Relaxed structures: P63mc AlN(0001)B on Fm-3m HfO2(111)

4 cells of AlN(0001)B on 3 of HfO2(111), with [2-1-10] along [1-21]; the film is strained by −0.5% and −0.5% in the plane and +0.3% along its normal. The learned potential PET-MAD placed the film on the substrate, for up to three pairs of terminations. DFT then relaxed up to 6 Å on each side of the interface, with the rest of the substrate held and the rest of the film rigid, and the same atoms of each slab alone.

The interface (36 Al, 21 Hf, 36 N and 42 O atoms), relaxed in r2SCAN+rVV10:
135
Lattice="0 6.1702 0 -5.3435 -3.0851 0 0 0 56" pbc="T T F"
O -5.342 -1.029 6.888
O -3.56 2.056 6.888
O -1.779 5.141 6.888
Hf -3.565 -0.006 7.687
Hf -1.784 3.079 7.687
Hf -0.003 6.164 7.687
O -5.343 1.027 8.419
O -1.78 1.027 8.419
O -3.561 4.112 8.419
O -3.562 -0.002 9.821
O -1.781 3.083 9.821
O 0 6.168 9.821
Hf -3.568 -2.059 10.563
Hf -1.787 1.026 10.563
Hf -0.006 4.111 10.563
O -3.563 2.055 11.29
O 0 2.055 11.29
O -1.782 5.14 11.29
O -3.562 -2.057 12.758
O -1.781 1.028 12.758
O 0 4.114 12.758
Hf -1.781 -1.028 13.485
Hf -3.562 2.057 13.485
Hf 0 2.057 13.485
O -3.562 0 14.212
O 0 0 14.212
O -1.781 3.085 14.212
O -1.781 -1.028 15.667
O -3.562 2.057 15.667
O 0 2.057 15.667
Hf -3.562 0 16.394
Hf 0 0 16.394
Hf -1.781 3.085 16.394
O -3.562 -2.057 17.121
O -1.781 1.028 17.121
O 0 4.114 17.121
O -3.562 0 18.575
O 0 0 18.575
O -1.781 3.085 18.575
Hf -3.562 -2.057 19.302
Hf -1.781 1.028 19.302
Hf 0 4.114 19.302
O -1.781 -1.028 20.03
O -3.562 2.057 20.03
O 0 2.057 20.03
O -3.563 -2.056 21.449
O -1.781 1.029 21.45
O 0 4.114 21.547
Hf -3.583 2.044 22.212
Hf -0.002 2.081 22.212
Hf -1.76 5.131 22.212
O -5.341 -2.932 22.926
O -3.432 -0.078 22.926
O -1.915 3.012 22.926
O -5.332 -0.646 24.463
O -3.9 1.877 24.464
O -1.456 4.941 24.465
Hf -5.341 -2.841 25.062
Hf -3.354 -0.123 25.062
Hf -1.994 2.967 25.062
O -1.782 1.029 25.198
O -3.563 -2.056 25.358
N -2.768 -0.44 27.312
N -0.015 0.913 27.312
N -2.563 2.62 27.312
O -0.001 4.117 27.449
Al -3.563 -2.054 27.85
Al -0.993 -0.515 27.956
Al -3.516 1.121 27.956
Al -0.837 2.488 27.956
N -3.563 -2.053 29.795
N -3.568 1.061 29.829
N -0.864 2.563 29.83
N -0.915 5.641 29.83
Al -5.332 -2.074 30.423
Al -2.697 -0.511 30.423
Al -2.661 2.596 30.422
Al -0.001 4.117 30.439
N -2.677 -0.509 32.315
N 0 1.028 32.315
N -2.67 2.578 32.315
N -0.001 4.117 32.323
Al -3.563 -2.053 32.925
Al -0.892 -0.511 32.925
Al -3.563 1.032 32.925
Al -0.892 2.575 32.925
N -3.563 -2.053 34.822
N -0.892 -0.51 34.822
N -3.563 1.032 34.822
N -0.892 2.575 34.822
Al -2.672 -0.511 35.419
Al -0.001 1.032 35.419
Al -2.672 2.575 35.419
Al -0.001 4.117 35.419
N -2.673 -0.511 37.315
N -0.001 1.031 37.315
N -2.673 2.574 37.315
N -0.001 4.117 37.315
Al -3.563 -2.053 37.913
Al -0.892 -0.511 37.913
Al -3.563 1.032 37.913
Al -0.892 2.575 37.913
N -3.563 -2.053 39.809
N -0.892 -0.51 39.809
N -3.563 1.032 39.809
N -0.892 2.575 39.809
Al -2.672 -0.511 40.406
Al -0.001 1.032 40.406
Al -2.672 2.575 40.406
Al -0.001 4.117 40.406
N -2.673 -0.511 42.302
N -0.001 1.031 42.302
N -2.673 2.574 42.302
N -0.001 4.117 42.302
Al -3.563 -2.053 42.899
Al -0.892 -0.511 42.899
Al -3.563 1.032 42.899
Al -0.892 2.575 42.899
N -3.549 -2.027 44.802
N -0.924 -0.512 44.802
N -3.549 1.004 44.802
N -0.893 2.572 44.78
Al -5.335 -2.074 45.335
Al -5.335 1.05 45.334
Al -2.696 2.573 45.334
Al -2.674 -0.511 45.556
N -0.016 1.052 47.199
N -2.65 2.572 47.199
N -0.015 4.095 47.198
Al -0.893 2.574 47.428
N -2.676 -0.513 47.681
Al -3.672 1.216 48.044
Al -3.672 3.932 48.042
Al -0.678 5.659 48.043
N -4.454 2.571 49.132

The strained slab of P63mc AlN(0001)B alone (36 Al and 36 N atoms), relaxed in r2SCAN+rVV10:
72
Lattice="0 6.1702 0 -5.3435 -3.0851 0 0 0 35.84" pbc="T T F"
N -5.322 -2.05 7.09
N -2.685 -0.527 7.09
N -2.684 2.597 7.09
Al -3.564 -2.05 7.543
Al -1.003 -0.316 7.606
Al -3.343 1.035 7.606
Al -1.002 2.386 7.606
N -3.563 -2.049 9.513
N -3.588 1.036 9.479
N -0.879 2.6 9.48
N -0.879 5.643 9.479
Al -5.318 -2.049 10.053
Al -2.686 -0.529 10.053
Al -2.686 2.602 10.053
Al -0.001 4.122 10.089
N -2.67 -0.501 11.961
N -0.006 1.037 11.96
N -2.67 2.576 11.96
N -0.001 4.122 11.973
Al -3.563 -2.048 12.556
Al -0.891 -0.505 12.556
Al -3.563 1.037 12.556
Al -0.891 2.58 12.556
N -3.563 -2.048 14.452
N -0.891 -0.505 14.452
N -3.563 1.038 14.452
N -0.891 2.58 14.452
Al -2.672 -0.505 15.05
Al -0.001 1.037 15.05
Al -2.672 2.58 15.05
Al -0.001 4.122 15.05
N -2.673 -0.506 16.945
N -0.001 1.037 16.945
N -2.673 2.579 16.945
N -0.001 4.122 16.945
Al -3.563 -2.048 17.543
Al -0.891 -0.505 17.543
Al -3.563 1.037 17.543
Al -0.891 2.58 17.543
N -3.563 -2.048 19.439
N -0.891 -0.505 19.439
N -3.563 1.038 19.439
N -0.891 2.58 19.439
Al -2.672 -0.505 20.037
Al -0.001 1.037 20.037
Al -2.672 2.58 20.037
Al -0.001 4.122 20.037
N -2.673 -0.506 21.933
N -0.001 1.037 21.933
N -2.673 2.579 21.933
N -0.001 4.122 21.933
Al -3.563 -2.048 22.53
Al -0.891 -0.505 22.53
Al -3.563 1.037 22.53
Al -0.891 2.58 22.53
N -3.549 -2.022 24.433
N -0.924 -0.507 24.433
N -3.549 1.01 24.433
N -0.893 2.578 24.411
Al -5.335 -2.069 24.966
Al -5.335 1.055 24.965
Al -2.696 2.579 24.964
Al -2.674 -0.506 25.186
N -0.016 1.057 26.83
N -2.65 2.577 26.83
N -0.015 4.101 26.829
Al -0.893 2.579 27.059
N -2.676 -0.508 27.311
Al -3.672 1.221 27.675
Al -3.672 3.937 27.673
Al -0.678 5.664 27.674
N -4.454 2.577 28.762

The interface (36 Al, 21 Hf, 36 N and 42 O atoms), relaxed in r2SCAN+rVV10:
135
Lattice="0 6.1702 0 -5.3435 -3.0851 0 0 0 56" pbc="T T F"
O -5.342 -1.029 6.898
O -3.56 2.056 6.898
O -1.779 5.141 6.898
Hf -3.565 -0.006 7.696
Hf -1.784 3.079 7.696
Hf -0.003 6.164 7.696
O -5.343 1.027 8.429
O -1.78 1.027 8.429
O -3.561 4.112 8.429
O -3.562 -0.002 9.83
O -1.781 3.083 9.83
O 0 6.168 9.83
Hf -3.568 -2.059 10.572
Hf -1.787 1.026 10.572
Hf -0.006 4.111 10.572
O -3.563 2.055 11.3
O 0 2.055 11.3
O -1.782 5.14 11.3
O -3.562 -2.057 12.768
O -1.781 1.028 12.768
O 0 4.114 12.768
Hf -1.781 -1.028 13.495
Hf -3.562 2.057 13.495
Hf 0 2.057 13.495
O -3.562 0 14.222
O 0 0 14.222
O -1.781 3.085 14.222
O -1.781 -1.028 15.676
O -3.562 2.057 15.676
O 0 2.057 15.676
Hf -3.562 0 16.403
Hf 0 0 16.403
Hf -1.781 3.085 16.403
O -3.562 -2.057 17.13
O -1.781 1.028 17.13
O 0 4.114 17.13
O -3.562 0 18.585
O 0 0 18.585
O -1.781 3.085 18.585
Hf -3.562 -2.057 19.312
Hf -1.781 1.028 19.312
Hf 0 4.114 19.312
O -1.781 -1.028 20.039
O -3.562 2.057 20.039
O 0 2.057 20.039
O -3.562 -2.056 21.547
O -1.781 1.028 21.502
O 0 4.113 21.505
Hf -5.341 -1.03 22.232
Hf -1.783 -1.029 22.232
Hf -3.562 2.059 22.232
O -0.049 -0.025 22.99
O -3.559 0.057 22.992
O -1.733 3.054 22.991
O -5.263 -1.069 24.4
O -3.568 2.147 24.4
O -1.853 5.093 24.399
Hf -3.563 0.098 25.109
Hf -1.694 3.037 25.107
Hf -0.085 6.119 25.106
O -5.343 1.028 25.82
O -1.781 1.028 25.796
O -3.558 -2.054 26.037
Al -3.556 4.116 27.805
N -4.381 -0.606 28.688
N -4.398 2.677 28.688
N -1.889 4.106 28.688
N -1.775 1.031 28.888
Al -5.337 1.031 29.119
Al -2.615 -0.435 29.447
Al -0.086 1.036 29.447
Al -2.624 2.491 29.447
N -5.337 1.031 31.132
N -5.33 -2.052 31.313
N -2.667 -0.519 31.313
N -2.671 2.578 31.313
Al -4.453 -0.497 31.858
Al -1.775 1.031 31.881
Al -4.455 2.56 31.858
Al -1.759 4.114 31.858
N -4.447 -0.512 33.76
N -1.775 1.031 33.76
N -4.447 2.573 33.76
N -1.775 4.116 33.76
Al -5.337 -2.054 34.358
Al -2.665 -0.511 34.358
Al -5.337 1.031 34.358
Al -2.665 2.574 34.358
N -5.337 -2.054 36.254
N -2.665 -0.511 36.254
N -5.337 1.032 36.254
N -2.665 2.574 36.254
Al -4.446 -0.511 36.851
Al -1.774 1.031 36.851
Al -4.446 2.574 36.851
Al -1.774 4.116 36.851
N -4.447 -0.512 38.748
N -1.775 1.031 38.748
N -4.447 2.573 38.748
N -1.775 4.116 38.748
Al -5.337 -2.054 39.345
Al -2.665 -0.511 39.345
Al -5.337 1.031 39.345
Al -2.665 2.574 39.345
N -5.337 -2.054 41.241
N -2.665 -0.511 41.241
N -5.337 1.032 41.241
N -2.665 2.574 41.241
Al -4.446 -0.511 41.838
Al -1.774 1.031 41.838
Al -4.446 2.574 41.838
Al -1.774 4.116 41.838
N -4.447 -0.512 43.734
N -1.775 1.031 43.734
N -4.447 2.573 43.734
N -1.775 4.116 43.734
Al -5.337 -2.054 44.332
Al -2.665 -0.511 44.332
Al -5.337 1.031 44.332
Al -2.665 2.574 44.332
N -5.339 -2.055 46.241
N -2.665 -0.513 46.196
N -5.339 1.029 46.241
N -2.666 2.572 46.24
Al -4.447 2.573 46.742
Al -4.403 -0.513 46.863
Al -1.798 0.993 46.864
Al -1.797 4.152 46.862
N -4.489 -0.513 48.718
N -1.76 1.06 48.72
N -1.762 4.085 48.719
N -4.448 2.571 48.753
Al -0.014 1.059 48.985
Al -2.634 2.572 48.987
Al -0.015 4.086 48.986

The strained slab of P63mc AlN(0001)B alone (36 Al and 36 N atoms), relaxed in r2SCAN+rVV10:
72
Lattice="0 6.1702 0 -5.3435 -3.0851 0 0 0 34.56" pbc="T T F"
Al -3.552 4.117 6.7
N -4.382 -0.615 7.564
N -4.382 2.679 7.564
N -1.891 4.117 7.564
N -1.771 1.032 7.761
Al -5.333 1.032 7.966
Al -2.611 -0.423 8.314
Al -0.09 1.032 8.314
Al -2.611 2.488 8.314
N -5.333 1.033 9.984
N -5.325 -2.052 10.178
N -2.666 -0.517 10.178
N -2.665 2.582 10.178
Al -4.45 -0.496 10.721
Al -1.771 1.033 10.745
Al -4.45 2.562 10.721
Al -1.755 4.118 10.721
N -4.442 -0.509 12.622
N -1.771 1.033 12.622
N -4.442 2.576 12.622
N -1.771 4.119 12.622
Al -5.333 -2.051 13.22
Al -2.661 -0.508 13.22
Al -5.333 1.034 13.22
Al -2.661 2.577 13.22
N -5.333 -2.051 15.116
N -2.661 -0.508 15.116
N -5.333 1.034 15.116
N -2.661 2.577 15.116
Al -4.442 -0.508 15.713
Al -1.77 1.034 15.713
Al -4.442 2.577 15.713
Al -1.77 4.119 15.713
N -4.442 -0.509 17.609
N -1.771 1.033 17.609
N -4.442 2.576 17.609
N -1.771 4.119 17.609
Al -5.333 -2.051 18.207
Al -2.661 -0.508 18.207
Al -5.333 1.034 18.207
Al -2.661 2.577 18.207
N -5.333 -2.051 20.103
N -2.661 -0.508 20.103
N -5.333 1.034 20.103
N -2.661 2.577 20.103
Al -4.442 -0.508 20.7
Al -1.77 1.034 20.7
Al -4.442 2.577 20.7
Al -1.77 4.119 20.7
N -4.442 -0.509 22.596
N -1.771 1.033 22.596
N -4.442 2.576 22.596
N -1.771 4.119 22.596
Al -5.333 -2.051 23.194
Al -2.661 -0.508 23.194
Al -5.333 1.034 23.194
Al -2.661 2.577 23.194
N -5.335 -2.052 25.103
N -2.661 -0.51 25.058
N -5.335 1.032 25.102
N -2.661 2.575 25.102
Al -4.443 2.575 25.603
Al -4.399 -0.51 25.724
Al -1.793 0.996 25.726
Al -1.793 4.155 25.724
N -4.485 -0.51 27.58
N -1.756 1.062 27.581
N -4.444 2.574 27.615
N -1.758 4.088 27.581
Al -0.01 1.062 27.847
Al -2.629 2.575 27.849
Al -0.011 4.089 27.847
